Relaxed crystal structures

PbZrO3 (Pm-3m), relaxed in r2SCANh:
{"group": "Pm-3m", "cell": {"a": 4.15}, "sites": [["Pb", "1a", 0, 0, 0], ["Zr", "1b", 0.5, 0.5, 0.5], ["O", "3c", 0, 0.5, 0.5]]}

Pb8Zr7NbO24 (Pm-3m), relaxed in r2SCANh:
{"group": "Pm-3m", "cell": {"a": 8.278}, "sites": [["Pb", "8g", 0.2478, 0.2478, 0.2478], ["Zr", "1a", 0, 0, 0], ["Zr", "3c", 0, 0.5, 0.5], ["Zr", "3d", 0.5, 0, 0], ["Nb", "1b", 0.5, 0.5, 0.5], ["O", "6e", 0.2499, 0, 0], ["O", "6f", 0.2584, 0.5, 0.5], ["O", "12h", 0.2508, 0.5, 0]]}

Pb8MnZr7O24 (Pm-3m), relaxed in r2SCANh:
{"group": "Pm-3m", "cell": {"a": 8.238}, "sites": [["Pb", "8g", 0.2441, 0.2441, 0.2441], ["Mn", "1a", 0, 0, 0], ["Zr", "1b", 0.5, 0.5, 0.5], ["Zr", "3c", 0, 0.5, 0.5], ["Zr", "3d", 0.5, 0, 0], ["O", "6e", 0.2357, 0, 0], ["O", "6f", 0.2486, 0.5, 0.5], ["O", "12h", 0.248, 0.5, 0]]}

Pb8Zr7TiO24 (Pm-3m), relaxed in r2SCANh:
{"group": "Pm-3m", "cell": {"a": 8.247}, "sites": [["Pb", "8g", 0.2537, 0.2537, 0.2537], ["Zr", "1a", 0, 0, 0], ["Zr", "3c", 0, 0.5, 0.5], ["Zr", "3d", 0.5, 0, 0], ["Ti", "1b", 0.5, 0.5, 0.5], ["O", "6e", 0.2509, 0, 0], ["O", "6f", 0.2594, 0.5, 0.5], ["O", "12h", 0.2512, 0.5, 0]]}

Pb8Zr7SnO24 (Pm-3m), relaxed in r2SCANh:
{"group": "Pm-3m", "cell": {"a": 8.278}, "sites": [["Pb", "8g", 0.2508, 0.2508, 0.2508], ["Zr", "1a", 0, 0, 0], ["Zr", "3c", 0, 0.5, 0.5], ["Zr", "3d", 0.5, 0, 0], ["Sn", "1b", 0.5, 0.5, 0.5], ["O", "6e", 0.2502, 0, 0], ["O", "6f", 0.2527, 0.5, 0.5], ["O", "12h", 0.2504, 0.5, 0]]}
